Relaxed structures: BeTi on amorphous ZrO2

The learned potential PET-MAD made the oxide and the electrode by melting and quenching. DFT then relaxed the atoms toward forces of 0.1 eV/Å.

A periodic stack of oxide and electrode (Be47O84Ti47Zr42), relaxed in r2SCAN:
220
Lattice="10.5 0 0 0 10.5 0 0 0 25.7" pbc="T T T"
Zr 4.942 5.27 0.039
Zr 4.692 0.692 0.074
Zr 1.863 8.021 0.272
Zr 9.479 0.239 0.532
Zr 1.972 2.624 0.56
Zr 9.476 5.729 0.634
Zr 7.3 2.854 0.679
O 3.277 4.131 0.89
O 3.511 6.639 0.968
O 0.832 6.401 1.064
O 0.497 9.338 1.093
O 5.712 9.549 1.272
O 6.142 6.957 1.407
O 3.089 1.181 1.489
O 0.437 1.406 1.542
O 3.009 9.085 1.569
O 5.912 4.268 1.738
O 8.502 4.292 1.656
O 5.808 1.636 1.755
O 8.406 9.457 1.921
O 8.33 1.539 2.1
O 0.959 3.844 2.069
Zr 2.322 5.34 2.256
O 8.819 6.785 2.272
Zr 4.551 7.953 2.395
Zr 1.723 10.488 2.535
Zr 6.848 0.007 2.792
Zr 7.201 5.691 2.999
Zr 9.902 2.587 3.17
Zr 5.357 2.985 3.379
O 2.84 7.036 3.45
O 3.718 4.388 3.529
Zr 9.186 8.311 3.581
O 5.391 6.644 3.842
O 5.334 9.265 3.82
O 0.338 9.532 3.909
O 1.157 1.714 4.011
O 3.818 1.908 4.056
O 9.515 4.3 4.069
O 2.85 9.843 4.149
O 6.271 1.286 4.321
O 6.601 4.246 4.371
O 7.805 9.54 4.485
O 7.819 6.98 4.571
O 0.035 7.076 4.628
O 9.195 1.479 4.803
Zr 1.75 8.184 4.947
Zr 2.478 3.133 5.083
O 1.894 5.169 5.072
Zr 4.281 0.295 5.218
Zr 3.992 5.79 5.152
Zr 6.261 8.043 5.408
Zr 10.337 5.261 5.598
O 3.58 7.669 5.875
Zr 7.721 0.671 6.003
Zr 0.368 0.866 5.973
O 4.335 3.904 6.047
O 0.599 3.089 6.131
O 5.942 10.01 6.19
O 2.844 1.518 6.398
O 5.7 6.261 6.422
O 1.731 9.593 6.52
O 6.697 2.34 6.631
O 9.492 9.822 6.637
O 8.612 4.888 6.734
Zr 6.612 4.38 6.768
Ti 3.88 3.011 7.793
Ti 3.073 8.163 7.763
Ti 0.371 8.762 7.756
Be 9.209 0.081 8.041
Ti 2.83 0.339 7.996
Ti 1.094 3.315 7.961
Be 6.399 2.078 8.114
Be 0.99 6.228 8.108
Ti 5.471 9.79 8.056
Ti 5.549 6.922 8.324
Ti 9.199 5.42 8.474
Be 0.643 0.68 8.851
Ti 7.84 8.42 8.881
Be 7.411 0.532 9.136
Be 5.423 4.531 9.243
Be 2.936 4.821 9.283
Be 4.744 1.339 9.428
Ti 9.452 2.099 9.591
Be 10.069 7.44 9.627
Be 9.88 9.7 9.791
Be 0.675 4.696 9.939
Be 1.598 9.507 9.877
Ti 1.973 2.376 10.177
Ti 4.015 9.114 10.176
Ti 7.396 5.926 10.296
Ti 1.971 7.02 10.3
Ti 6.835 2.771 10.437
Be 4.303 6.219 10.366
Be 4.323 3.35 10.635
Be 8.974 4.153 10.715
Be 5.941 0.167 10.759
Be 8.632 8.023 11.101
Ti 6.173 7.988 11.16
Be 0.258 8.556 11.381
Ti 8.283 10.471 11.441
Ti 3.648 1.108 11.628
Ti 0.464 0.578 11.667
Ti 10.157 6.015 11.749
Be 0.158 3.468 11.791
Be 8.886 2.29 11.925
Ti 2.343 4.76 11.906
Be 2.363 9.056 12.012
Ti 5.617 5.068 12.157
Be 3.829 7.193 12.273
Ti 4.984 9.67 12.849
Be 4.057 3.246 12.886
Be 7.754 6.928 12.941
Be 9.461 8.205 12.947
Ti 6.441 1.929 12.98
Ti 8.131 4.376 13.074
Ti 1.506 2.128 13.438
Ti 1.37 7.108 13.369
Be 9.131 1.227 13.707
Ti 7.491 9.644 13.711
Be 2.623 10.345 13.656
Be 3.692 5.506 13.897
Be 3.303 8.336 14.022
Be 9.611 6.384 14.09
Be 4.075 1.548 14.196
Ti 0.263 9.766 14.241
Ti 0.721 4.652 14.349
Ti 5.542 7.223 14.446
Ti 5.724 4.027 14.74
Be 3.013 3.552 14.768
Be 8.788 8.105 14.884
Be 0.06 1.484 15.394
Ti 8.389 3.098 15.448
Be 2.216 0.821 15.491
Be 2.901 6.79 15.466
Ti 4.452 9.836 15.526
Ti 6.422 1.057 15.608
Be 2.131 8.933 15.695
Ti 7.918 5.95 15.814
Ti 8.731 0.07 16.045
Be 6.845 8.94 16.017
Ti 0.417 7.106 16.104
Be 1.48 2.816 16.162
Be 4.813 5.745 16.529
Ti 4.287 2.334 16.674
Be 10.281 4.662 16.745
Be 8.715 8.231 16.876
Be 6.439 4.321 17.131
Ti 2.458 4.854 17.073
Ti 0.48 10.171 17.107
Be 2.991 0.042 17.395
Ti 3.623 7.804 17.533
Be 8.469 4.277 17.623
Ti 9.826 2.256 17.745
Ti 6.424 7.367 17.864
Be 9.04 6.48 17.968
Ti 5.523 10.091 17.998
Ti 7.069 2.142 18.203
Be 4.726 4.131 18.428
O 1.777 0.207 18.502
Zr 2.36 2.32 18.837
Ti 8.237 9.769 18.777
O 2.174 4.652 19.104
O 6.834 0.457 19.203
Zr 0.109 4.872 19.311
O 9.838 6.818 19.252
O 3.03 7.673 19.327
O 0.216 2.677 19.484
O 6.601 6.837 19.733
Zr 6.923 4.8 19.807
O 4.769 4.631 19.924
Zr 2.805 9.695 20.024
O 4.885 9.706 20.04
O 6.918 2.67 20.331
O 3.318 1.308 20.373
O 8.849 4.525 20.494
Zr 3.308 5.91 20.538
Zr 5.401 1.19 20.644
O 8.41 8.961 20.572
Zr 9.02 2.548 20.792
O 0.926 9.417 20.809
Zr 6.234 8.421 20.936
Zr 10.187 7.842 20.968
O 1.284 6.419 21.125
O 4.514 7.278 21.693
O 6.561 10.42 21.887
O 9.582 0.916 22.087
O 0.106 3.699 22.101
O 2.729 4.636 22.114
O 3.073 9.494 22.125
O 6.725 5.085 22.221
O 4.873 2.295 22.317
O 9.591 6.4 22.308
O 1.58 1.57 22.625
O 8.178 2.79 22.873
Zr 0.863 5.368 22.947
O 7.267 8.015 22.905
O 10.036 8.858 22.896
Zr 8.302 9.935 22.853
Zr 1.182 10.138 22.886
Zr 3.049 2.861 23.061
Zr 6.294 3.397 23.282
Zr 8.001 6.085 23.441
Zr 3.795 8.107 23.467
Zr 10.111 2.409 23.652
O 2.227 6.814 24.064
O 4.476 4.168 24.163
O 9.747 5.075 24.417
O 0.103 0.53 24.529
O 1.357 3.497 24.457
O 2.248 9.299 24.484
O 4.99 9.516 24.545
O 5.329 6.953 24.564
O 3.301 1.748 24.796
O 6.111 1.925 24.94
O 7.961 9.93 24.892
O 6.966 4.545 24.957
O 8.244 7.045 25.302
O 8.986 2.228 25.42
Zr 6.611 8.347 25.454

A periodic stack of oxide and electrode (Be47O84Ti47Zr42), relaxed in r2SCAN:
220
Lattice="10.5 0 0 0 10.5 0 0 0 26.5229" pbc="T T T"
Zr 6.578 8.298 0.082
Zr 4.072 10.351 0.324
Zr 7.86 1.665 0.364
Zr 3.631 3.269 0.598
O 7.468 3.709 0.931
O 6.95 10.338 0.855
O 10.179 4.795 1.068
O 5.965 6.478 1.133
O 9.726 2.311 1.234
O 1.817 2.494 1.227
Zr 9.629 6.713 1.239
O 4.861 8.747 1.296
O 2.23 10.208 1.282
O 2.501 7.229 1.568
O 8.081 8.159 1.601
O 4.57 1.467 1.667
O 10.357 10.334 1.94
O 3.959 4.68 2.014
Zr 4.289 6.936 2.296
Zr 8.321 9.92 2.471
O 7.693 1.556 2.563
Zr 8.75 3.713 2.608
Zr 1.649 8.743 2.62
Zr 0.994 1.561 2.778
O 10.489 7.631 2.88
O 8.748 5.774 2.998
Zr 5.672 1.161 3.413
O 3.446 8.413 3.629
O 6.591 9.801 3.648
O 10.333 2.942 3.695
O 5.661 3.086 3.937
O 2.494 2.576 3.953
Zr 3.779 4.18 4.028
O 1.477 10.322 4.043
O 5.027 6.071 4.179
O 2.355 5.497 4.435
O 9.116 9.449 4.395
Zr 9.338 7.017 4.531
O 8.14 3.727 4.652
O 4.168 0.697 4.869
O 7.508 7.47 5.303
Zr 3.576 9.365 5.399
O 6.793 1.137 5.46
O 0.649 7.91 5.461
Zr 7.335 9.688 5.632
Zr 9.927 3.379 5.755
O 10.039 5.551 5.762
Zr 0.19 9.919 5.824
O 0.38 1.509 5.879
Zr 6.607 3.093 5.869
Zr 5.643 6.766 5.948
Zr 2.554 1.935 6.032
O 4.213 3.457 5.989
Zr 1.616 6.091 6.137
O 3.478 7.313 6.196
O 5.476 8.94 6.219
O 1.401 3.853 6.479
O 2.153 10.283 6.552
O 6.269 5.04 6.809
O 8.966 9.78 6.912
O 8.442 2.861 7.027
Ti 4.183 4.223 7.792
Be 3.434 7.363 7.771
Be 1.613 3.737 8.077
Be 8.322 9.096 8.122
Ti 5.346 9.282 8.269
Be 6.724 5.023 8.376
Ti 2.637 10.026 8.422
Be 3.086 2.168 8.618
Ti 8.478 2.93 8.929
Be 2.277 5.805 8.874
Ti 9.559 6.473 8.891
Be 1.305 7.831 8.867
Ti 0.76 1.483 9.736
Ti 5.543 2.795 9.703
Be 9.817 8.966 9.725
Be 0.154 4.103 9.826
Ti 7.06 7.884 9.846
Ti 7.494 0.215 10.112
Ti 4.918 5.726 10.108
Ti 3.463 8.109 10.081
Ti 2.792 3.756 10.516
Ti 3.392 0.861 10.609
Ti 8.316 5.064 10.613
Be 5.337 9.918 10.64
Ti 1.005 6.437 10.953
Ti 1.372 9.549 10.971
Be 7.523 2.501 11.324
Be 9.598 2.692 11.281
Ti 9.045 7.612 11.755
Ti 9.494 0.181 11.929
Be 5.75 1.157 11.866
Be 0.519 4.148 12.013
Be 3.395 6.007 12.007
Be 6.725 6.2 12.003
Ti 5.051 7.94 12.02
Ti 5.58 3.982 12.207
Ti 1.415 1.706 12.365
Be 4.015 2.095 12.639
Be 2.491 7.803 12.617
Ti 7.016 9.647 12.797
Ti 3.327 10.06 13.022
Be 0.598 8.745 13.097
Ti 8.469 4.34 13.33
Be 9.698 2.153 13.423
Ti 2.764 4.163 13.461
Ti 0.491 6.331 13.518
Be 5.058 5.971 13.599
Ti 7.214 2.064 13.759
Be 9.136 8.942 13.762
Be 0.343 3.855 14.15
Be 3.161 6.57 14.236
Ti 7.528 6.877 14.213
Be 2.962 1.537 14.444
Be 8.713 0.327 14.521
Be 4.728 2.881 14.477
Ti 4.956 8.314 14.547
Ti 0.786 0.254 14.573
Be 6.162 4.543 14.562
Ti 5.399 0.509 14.718
Be 1.987 8.324 14.708
Be 1.681 2.89 15.488
Be 9.627 5.405 15.498
Be 3.092 10 15.639
Ti 10.058 7.986 15.685
Ti 9.431 2.682 15.812
Ti 1.497 5.597 15.76
Be 7.696 4.836 15.88
Ti 3.944 4.699 16.011
Ti 7.368 8.997 15.958
Be 7.553 1.038 16.202
Ti 5.757 6.606 16.377
Be 9.604 10.427 16.442
Ti 6.164 2.981 16.464
Be 3.275 7.656 16.469
Be 4.997 9.428 16.667
Be 1.406 1.122 16.817
Ti 3.728 1.795 16.765
Be 8.171 6.716 16.958
Ti 1.154 9.04 17.17
Be 9.075 4.726 17.52
Be 10.401 6.353 17.475
Ti 0.718 3.519 17.787
Be 8.066 0.011 17.878
Be 6.926 4.973 17.916
Be 10.22 1.116 18.048
Be 2.194 6.329 18.04
Ti 5.722 0.76 18.333
Ti 8.242 2.527 18.315
Ti 3.331 9.714 18.346
Be 5.099 3.61 18.485
Ti 6.189 8.519 18.631
Ti 9.326 8.484 18.716
Ti 2.317 1.609 19.223
Be 0.722 10.198 19.396
O 2.327 6.105 19.573
O 1.412 3.381 19.742
O 4.494 8.896 19.84
O 4.788 3.755 19.955
O 9.807 6.915 20.147
O 7.538 8.403 20.077
Zr 0.472 5.295 20.228
Zr 7.755 0.057 20.32
O 8.237 2.203 20.3
O 9.898 9.977 20.318
O 5.822 1.019 20.454
Zr 10.288 2.187 20.64
Zr 3.309 7.438 20.726
Zr 6.58 3.308 20.941
O 3.067 1.946 21.074
Zr 4.056 0.173 21.217
Zr 3.353 3.96 21.408
O 4.429 6.018 21.472
Zr 8.242 7.004 21.485
O 9.908 4.022 21.576
O 7.281 5.133 21.619
O 1.808 5.208 21.968
O 1.838 8.071 21.952
Zr 0.441 9.66 22.081
O 10.165 1.159 22.47
O 5.128 3.805 22.538
O 9.427 8.354 22.484
O 4.337 8.848 22.511
O 6.591 7.61 22.6
O 7.535 10.419 22.575
O 7.471 2.57 22.817
O 2.292 10.394 22.796
O 4.757 0.991 23.189
Zr 5.626 5.952 23.228
O 2.767 3.296 23.414
Zr 8.828 4.138 23.397
O 8.921 6.161 23.351
Zr 6.124 9.41 23.568
Zr 2.77 8.359 23.865
Zr 8.797 0.776 24.037
O 3.628 6.464 23.963
Zr 2.637 1.397 24.078
Zr 1.928 5.218 24.076
Zr 5.705 2.587 24.163
O 10.434 9.715 24.236
O 6.934 4.558 24.284
O 1.128 7.144 24.314
O 0.094 4.498 24.513
Zr 9.523 7.726 24.538
O 7.764 8.905 24.843
O 6.889 1.244 25.06
O 9.027 2.694 25.051
O 5.934 6.822 25.101
O 1.057 1.537 25.327
O 5.148 9.409 25.338
O 2.537 9.758 25.36
O 3.955 1.635 25.629
O 5.143 3.851 25.829
O 2.267 4.247 25.925
O 9.192 0.363 26.068
O 8.4 6.491 26.092
Zr 0.33 3.331 26.271
Zr 6.674 5.21 26.261
Zr 0.574 10.152 26.314
O 10.475 8.186 26.508

A periodic stack of oxide and electrode (Be47O84Ti47Zr42), relaxed in r2SCAN:
220
Lattice="10.5 0 0 0 10.5 0 0 0 25.6628" pbc="T T T"
O 3.908 3.09 0.023
Zr 1.904 5.53 0.086
O 0.716 0.712 0.293
Zr 7.731 2.695 0.31
O 4.656 6.657 0.574
O 8.457 0.717 0.691
Zr 2.025 2.296 0.67
O 5.957 1.728 0.83
O 6.344 4.327 1.082
O 8.035 6.909 1.091
O 2.304 7.329 1.147
O 6.74 9.211 1.279
O 0.258 5.886 1.486
O 2.508 4.209 1.75
O 9.458 9.008 1.709
O 3.524 1.303 1.888
Zr 4.781 3.364 1.935
Zr 8.921 5.261 1.901
Zr 10.008 0.532 2.007
O 8.96 3.127 1.975
Zr 5.398 0.115 2.093
O 4.098 8.971 2.09
O 1.061 1.887 2.51
Zr 0.648 7.709 2.507
Zr 4.078 7.012 2.614
O 6.136 6.834 2.825
Zr 7.669 8.149 2.857
O 1.138 9.675 2.904
O 5.736 2.135 3.295
O 4.427 4.988 3.354
O 9.45 7.064 3.515
Zr 2.389 0.69 3.605
O 6.716 9.83 3.634
O 7.785 4.735 3.66
O 2.166 6.66 3.671
O 9.249 1.095 3.861
Zr 2.154 4.376 3.874
O 0.144 4.203 4.043
O 3.122 2.644 4.191
Zr 9.006 3.147 4.172
O 4.24 0.062 4.383
Zr 6.182 5.689 4.684
O 4.522 7.616 4.662
O 7.169 7.606 5.002
Zr 5.002 2.05 5.216
O 1.226 0.643 5.325
Zr 5.747 9.224 5.286
O 5.436 3.978 5.683
O 2.508 4.956 5.841
Zr 2.849 7.119 5.818
Zr 9.767 0.511 5.906
Zr 9.149 7.04 5.964
O 9.059 9.143 6.003
O 6.307 0.7 6.066
O 9.227 2.538 6.135
O 0.763 7.119 6.08
O 7.93 5.268 6.225
O 3.647 1.899 6.76
O 2.79 8.967 6.762
Ti 4.192 4.74 7.114
Zr 2.205 0.445 7.225
Be 8.995 4.671 7.349
Ti 1.023 5.363 7.282
O 5.775 9.134 7.375
Be 6.232 0.19 7.574
Be 9.95 2.61 7.565
Be 9.124 9.084 7.599
Ti 6.855 5.526 7.895
Ti 1.038 8.112 7.938
Be 10.444 0.373 8.542
Be 2.793 6.477 8.52
Ti 3.995 8.816 8.488
Ti 4.186 2.165 8.586
Ti 7.041 2.541 8.682
Be 8.316 0.228 8.918
Ti 9.364 6.698 8.885
Ti 6.896 8.331 8.924
Be 0.12 3.973 9.001
Be 4.923 6.588 8.971
Be 2.598 4.425 9.11
Be 9.553 9.064 9.601
Be 9.58 2.2 9.664
Be 1.519 9.861 9.666
Be 3.412 0.266 9.807
Ti 1.669 2.058 9.89
Ti 5.135 4.255 9.883
Ti 8.349 4.476 9.897
Ti 5.837 0.343 10.176
Be 2.482 7.925 10.184
Ti 0.911 5.764 10.445
Be 3.467 6.131 10.431
Be 6.565 6.283 10.415
Be 7.988 1.356 10.536
Be 7.947 9.796 10.883
Be 0.551 8.271 10.956
Ti 5.003 8.232 11.076
Ti 10.304 0.326 11.188
Be 3.968 1.872 11.168
Be 6.282 2.458 11.299
Be 0.039 3.381 11.352
Ti 8.549 7.548 11.428
Ti 2.914 4.147 11.623
Be 8.375 2.901 11.707
Be 6.734 4.608 11.841
Be 4.887 5.76 11.889
Ti 2.711 9.781 11.915
Be 7.553 0.816 12.404
Be 0.021 6.706 12.519
Ti 2.499 6.97 12.689
Be 6.844 9.157 12.68
Be 6.462 6.872 12.751
Ti 1.902 2.107 12.902
Be 0.954 4.811 12.854
Ti 8.934 5.008 12.924
Be 8.95 9.673 12.928
Ti 5.121 0.579 13.083
Ti 4.915 3.474 13.164
Be 0.304 8.567 13.172
Ti 9.703 1.653 13.388
Be 0.939 10.455 13.555
Be 6.644 5.16 13.925
Ti 7.326 2.802 14.01
Be 4.602 5.91 13.998
Be 2.974 0.228 14.13
Be 2.693 4.693 14.169
Ti 8.373 7.534 14.245
Ti 4.931 8.494 14.222
Ti 7.42 0.006 14.838
Ti 0.361 3.658 15.045
Ti 0.381 6.453 15.029
Be 9.999 9.663 14.999
Ti 3.373 2.531 15.159
Ti 1.956 8.784 15.241
Be 6.222 6.542 15.287
Be 5.61 1.71 15.358
Be 3 6.486 15.389
Be 4.355 0.032 15.6
Ti 8.451 4.877 15.647
Be 9.15 1.971 15.652
Ti 1.184 1.145 15.776
Ti 5.278 4.32 16.008
Be 6.844 8.283 16.024
Be 9.113 0.2 16.762
Ti 7.251 2.525 16.966
Ti 2.418 4.411 17.005
Ti 4.663 7.512 16.994
Ti 9.316 8.005 16.989
Be 0.046 5.176 17.14
Ti 6.189 10.265 17.205
Ti 7.135 6.393 17.619
Ti 4.502 2.032 17.736
Ti 10.156 2.706 17.728
Ti 1.76 7.32 17.686
Ti 0.662 9.85 17.69
Ti 3.288 9.796 17.703
O 8.124 2.638 18.69
O 5.501 6.799 18.799
O 2.997 4.45 18.86
O 8.408 7.442 18.86
O 7.151 9.829 18.971
Zr 5.035 4.729 19.072
O 1.621 6.865 19.55
Zr 5.308 8.758 19.644
Zr 9.06 9.399 19.567
Zr 6.689 1.25 19.676
O 4.853 2.345 19.654
O 0.169 2.924 19.667
O 0.55 10.241 19.722
O 3.434 10.229 19.656
Zr 1.223 4.855 19.866
O 9.736 5.27 20.345
Zr 8.723 3.499 20.422
O 7.085 4.881 20.361
Zr 2.044 8.755 20.39
O 8.884 1.204 20.778
Zr 8.238 6.645 20.858
O 5.728 10.374 20.991
Zr 0.592 1.313 21.115
O 3.956 8.084 21.067
O 2.358 2.367 21.197
O 9.633 8.245 21.219
O 4.716 5.229 21.326
O 6.709 7.941 21.348
Zr 3.875 0.984 21.359
O 6.789 2.291 21.445
O 2.141 5.04 21.686
O 2.043 10.443 21.95
O 1.69 7.608 22.189
Zr 6.025 4.004 22.331
Zr 3.494 6.526 22.352
O 0.353 3.218 22.499
O 8.311 3.733 22.469
O 10.171 0.614 22.824
O 4.325 2.794 22.776
O 8.982 6.19 22.769
Zr 8.235 1.531 22.906
Zr 5.936 9.047 22.89
O 4.581 0.153 23.098
Zr 2.33 3.528 23.06
Zr 10.42 7.57 23.106
O 4.475 7.845 23.719
O 7.392 10.345 23.72
O 6.193 5.299 23.784
Zr 9.706 4.386 23.855
Zr 1.148 0.011 24.094
O 6.593 2.476 24.092
O 3.052 5.332 24.068
O 2.499 1.565 24.288
O 0.445 6.071 24.393
O 9.918 8.999 24.415
O 9.142 2.445 24.505
O 6.97 7.954 24.474
Zr 4.812 1.572 24.613
O 2.079 8.877 24.621
O 1.115 3.711 25.057
O 8.492 4.729 25.523
Zr 6.503 6.13 25.507
Zr 8.166 9.283 25.483
Zr 3.75 8.507 25.568
O 4.693 10.252 25.622

A periodic stack of oxide and electrode (Be47O84Ti47Zr42), relaxed in r2SCAN:
220
Lattice="10.5 0 0 0 10.5 0 0 0 25.8816" pbc="T T T"
O 4.502 2.51 0.034
Zr 3.692 7.362 0.163
Zr 8.495 9.149 0.338
O 2.473 0.559 0.361
Zr 6.712 5.717 0.479
Zr 9.697 4.163 0.63
O 4.765 9.111 0.584
O 0.965 2.891 0.735
O 8.393 2.418 0.751
O 2.059 8.311 0.993
O 10.348 0.067 1.057
O 7.152 7.723 1.192
Zr 6.263 2.251 1.267
O 4.873 6.317 1.435
O 9.645 7.917 1.469
O 0.616 5.175 1.722
O 5.05 0.827 1.937
O 3.129 3.949 1.9
O 6.104 4.203 1.852
O 7.721 10.216 1.861
O 8.297 5.306 1.954
Zr 2.162 10.074 2.19
Zr 0.856 7.131 2.296
Zr 9.277 1.212 2.392
Zr 5.747 9.447 2.544
O 9.717 3.25 2.822
Zr 1.348 3.407 2.846
Zr 8.202 7.201 3.023
O 1.295 1.333 3.108
Zr 4.231 5.239 3.081
O 2.757 6.693 3.087
O 7.323 2.005 3.167
O 3.75 9.364 3.281
O 1.152 8.904 3.494
Zr 7.598 4.045 3.567
O 6.186 7.741 3.648
O 10.096 6.664 3.832
O 5.482 4.002 4.166
O 9.366 0.667 4.276
O 2.532 4.206 4.366
O 8.507 8.524 4.545
O 6.154 10.164 4.517
O 7.639 5.784 4.565
Zr 3.044 7.915 4.782
O 4.18 6.132 5.241
Zr 0.789 0.717 5.267
Zr 7.537 1.117 5.278
O 2.886 1.684 5.525
O 8.072 3.268 5.51
Zr 4.185 3.34 5.577
O 0.555 2.897 5.716
O 1.491 6.967 5.696
Zr 9.984 7.639 5.69
Zr 6.679 8.318 5.678
O 2.339 9.696 5.787
O 5.644 1.851 5.875
Zr 4.229 0.224 6.107
O 4.6 8.635 6.089
Zr 1.342 4.931 6.186
O 10.436 9.559 6.41
O 9.892 5.559 6.459
Zr 7.564 5.173 6.702
Be 4.888 5.975 6.694
O 8.187 7.308 6.761
O 7.436 10.015 6.798
Ti 9.498 2.86 6.927
O 5.44 4.389 6.946
O 2.839 3.902 7.055
Ti 2.022 2.117 7.506
Ti 9.237 0.205 7.558
Be 4.349 8.562 7.711
Ti 1.675 9.724 7.705
Ti 5.917 2.35 7.848
Be 10.042 5.63 8.088
Be 2.957 6.79 8.387
Ti 3.993 4.204 8.663
Ti 7.948 7.428 8.69
Ti 6.615 10.049 8.694
Be 0.215 3.67 8.856
Ti 3.897 0.631 8.971
Be 0.118 1.584 9.172
Be 8.604 4.539 9.193
Be 0.832 7.57 9.178
Be 1.344 5.407 9.311
Ti 5.315 6.917 9.364
Ti 8.226 2.014 9.452
Be 6.498 4.246 9.485
Be 1.64 0.297 9.941
Ti 9.441 9.793 9.926
Ti 3.068 8.521 10.117
Be 3.145 5.769 10.29
Ti 5.618 2.176 10.524
Ti 2.477 2.94 10.533
Be 7.272 5.841 10.648
Ti 9.632 6.538 10.599
Be 7.186 0.17 11.096
Be 5.201 9.792 11.066
Ti 10.403 3.88 11.235
Be 1.406 6.63 11.207
Ti 7.446 8.192 11.176
Be 7.72 3.865 11.251
Ti 5.012 4.835 11.48
Ti 3.306 0.776 11.826
Be 5.115 7.719 11.799
Ti 0.758 9.098 11.76
Ti 0.179 1.227 11.96
Be 8.021 1.848 12.005
Be 3.354 6.774 12.066
Be 2.215 5.024 12.317
Be 8.793 10.098 12.315
Be 8.565 5.384 12.486
Be 3.537 8.988 12.634
Be 5.999 1.072 12.653
Be 4.308 2.851 12.741
Be 0.145 5.672 12.895
Ti 1.921 2.801 13.445
Ti 6.582 6.426 13.41
Ti 9.27 7.858 13.463
Ti 6.147 9.236 13.502
Ti 9.41 3.138 13.577
Ti 6.586 3.403 13.669
Ti 1.681 7.505 13.714
Be 1.904 10.356 13.715
Be 4.253 7.433 13.823
Be 10.272 10.036 13.84
Ti 4.038 5.04 14.303
Ti 8.108 0.837 14.4
Ti 4.369 1.02 14.481
Be 0.34 1.309 14.681
Be 1.2 5.064 14.745
Be 3.46 9.157 14.853
Ti 8.878 5.613 15.03
Be 7.688 8.009 15.341
Be 0.271 3.209 15.598
Be 6.319 4.908 15.659
Be 0.393 6.82 15.735
Be 5.06 3.234 15.759
Be 6.614 9.883 15.791
Be 6.18 1.546 15.948
Ti 5.455 7.255 15.906
Ti 0.732 9.238 15.939
Ti 2.435 0.725 16.048
Ti 8.174 3.195 16.151
Ti 2.587 3.466 16.157
Ti 2.774 7.142 16.275
Be 8.757 9.697 16.265
Be 9.247 7.569 16.923
Ti 10.108 1.206 17.137
Ti 10.404 4.845 17.246
Ti 4.577 9.652 17.167
Be 7.178 8.584 17.41
Ti 4.423 4.995 17.547
Be 6.24 3.346 17.626
Ti 7.612 5.69 17.672
Ti 7.307 0.66 17.84
Ti 4.143 1.961 17.836
Be 0.687 7.852 18.07
Be 5.614 7.312 18.242
Be 8.195 3.011 18.509
Ti 9.278 9.486 18.689
O 0.191 0.677 18.932
Zr 2.113 10.41 18.865
O 0.611 4.65 19.05
O 3.914 9.251 19.082
O 1.677 7.414 19.175
O 2.864 1.849 19.368
O 3.723 5.388 19.492
O 7.702 5.608 19.634
Zr 2.294 3.772 19.73
O 7.477 0.388 19.816
O 5.531 7.386 19.786
O 8.133 2.943 20.108
Zr 5.796 5.337 20.146
Zr 5.813 9.558 20.14
Zr 9.421 4.634 20.241
Zr 3.434 7.453 20.175
Zr 9.409 1.256 20.357
Zr 0.375 8.064 20.82
O 9.541 9.647 20.842
O 0.301 2.753 20.904
O 1.895 9.646 20.915
O 5.111 0.737 20.957
O 9.916 6.329 21.165
Zr 6.55 1.957 21.268
O 5.689 3.787 21.385
O 4.446 8.67 21.671
O 2.22 4.371 21.754
O 2.127 7.318 21.868
O 6.99 8.908 21.862
O 4.668 6.104 22.137
O 8.35 1.146 22.361
O 9.169 4.223 22.409
Zr 0.607 3.474 22.831
O 7.172 6.096 22.763
Zr 2.754 9.402 22.776
Zr 8.633 9.553 22.875
O 9.949 8.048 22.973
Zr 5.796 7.691 23.074
O 6.361 2.449 23.248
Zr 2.753 5.847 23.246
Zr 9.232 6.108 23.276
Zr 5.804 4.472 23.389
O 0.727 5.34 23.642
O 1.197 10.318 23.723
O 4.157 10.453 23.718
O 3.92 4.229 23.905
O 3.505 7.799 24.02
O 1.869 2.524 24.191
Zr 7.928 1.994 24.428
O 7.54 8.533 24.374
O 9.872 2.753 24.547
O 9.085 0.138 24.692
O 5.558 6.407 24.798
O 6.887 3.969 25.147
Zr 0.661 1.025 25.19
O 8.918 5.645 25.288
O 6.536 0.928 25.5
O 2.658 5.683 25.451
Zr 4.461 0.444 25.559
Zr 2.867 3.609 25.681
